Relaxed structures: R-3m Y2C(0001) on P42/nmc ZrO2(101)

2 cells of Y2C(0001) on 1 of ZrO2(101), with [1-210] along [010]; the film is strained by +1.1% and −0.4% in the plane and +0.0% along its normal. The learned potential PET-MAD placed the film on the substrate, for up to three pairs of terminations. DFT then relaxed up to 6 Å on each side of the interface, with the rest of the substrate held and the rest of the film rigid, and the same atoms of each slab alone.

The interface (4 C, 28 O, 8 Y and 14 Zr atoms), relaxed in r2SCAN+rVV10:
54
Lattice="3.5958 0 0 0 6.3232 0 0 0 43.2" pbc="T T F"
O 1.778 5.756 6.527
O 0.002 2.259 6.742
Zr 1.793 1.315 7.356
Zr 0.019 4.576 7.473
O 1.805 3.701 8.045
O 3.587 0.112 8.304
O 1.793 1.537 9.44
O 0.005 4.298 9.708
Zr 1.799 3.415 10.301
Zr 0.002 0.289 10.355
O 1.799 5.743 10.927
O 3.595 2.171 11.207
O 1.798 3.611 12.39
O 0 0.022 12.685
Zr 0 2.328 13.277
Zr 1.798 5.489 13.277
O 1.798 1.471 13.869
O 0 4.206 14.164
O 1.798 5.655 15.348
O 0 2.067 15.643
Zr 1.798 1.211 16.235
Zr 0 4.372 16.235
O 1.798 3.516 16.827
O 0 6.251 17.122
O 1.798 1.377 18.306
O 0 4.112 18.601
Zr 0 0.094 19.193
Zr 1.798 3.256 19.193
O 1.798 5.561 19.785
O 0 1.973 20.079
O 1.798 3.408 21.255
O 0 6.23 21.698
Zr 3.595 2.132 22.13
Zr 1.798 5.226 22.191
O 1.798 1.57 23.067
O 3.595 4.003 23.06
O 1.798 5.451 24.253
Zr 1.794 1.026 25.162
Zr 3.595 4.32 25.16
O 3.594 2.185 25.257
O 1.798 3.807 26.349
O 0.001 6.161 26.265
Y 3.593 2.345 27.772
Y 1.796 5.523 27.909
C 1.795 1.302 29.241
C 3.594 4.448 29.251
Y 3.594 0.253 30.533
Y 1.796 3.396 30.507
Y 1.79 1.269 33.926
Y 3.588 4.431 33.926
C 3.585 0.214 35.311
C 1.787 3.376 35.311
Y 3.587 2.322 36.596
Y 1.789 5.484 36.596

The strained slab of R-3m Y2C(0001) alone (4 C and 8 Y atoms), relaxed in r2SCAN+rVV10:
12
Lattice="3.5958 0 0 0 6.3232 0 0 0 22.4" pbc="T T F"
Y 3.57 2.286 6.916
Y 1.772 5.447 6.916
C 1.772 1.225 8.123
C 3.57 4.387 8.123
Y 3.57 0.176 9.579
Y 1.772 3.338 9.579
Y 1.754 1.238 12.883
Y 3.552 4.399 12.883
C 3.549 0.183 14.268
C 1.751 3.344 14.268
Y 3.551 2.291 15.553
Y 1.753 5.453 15.553
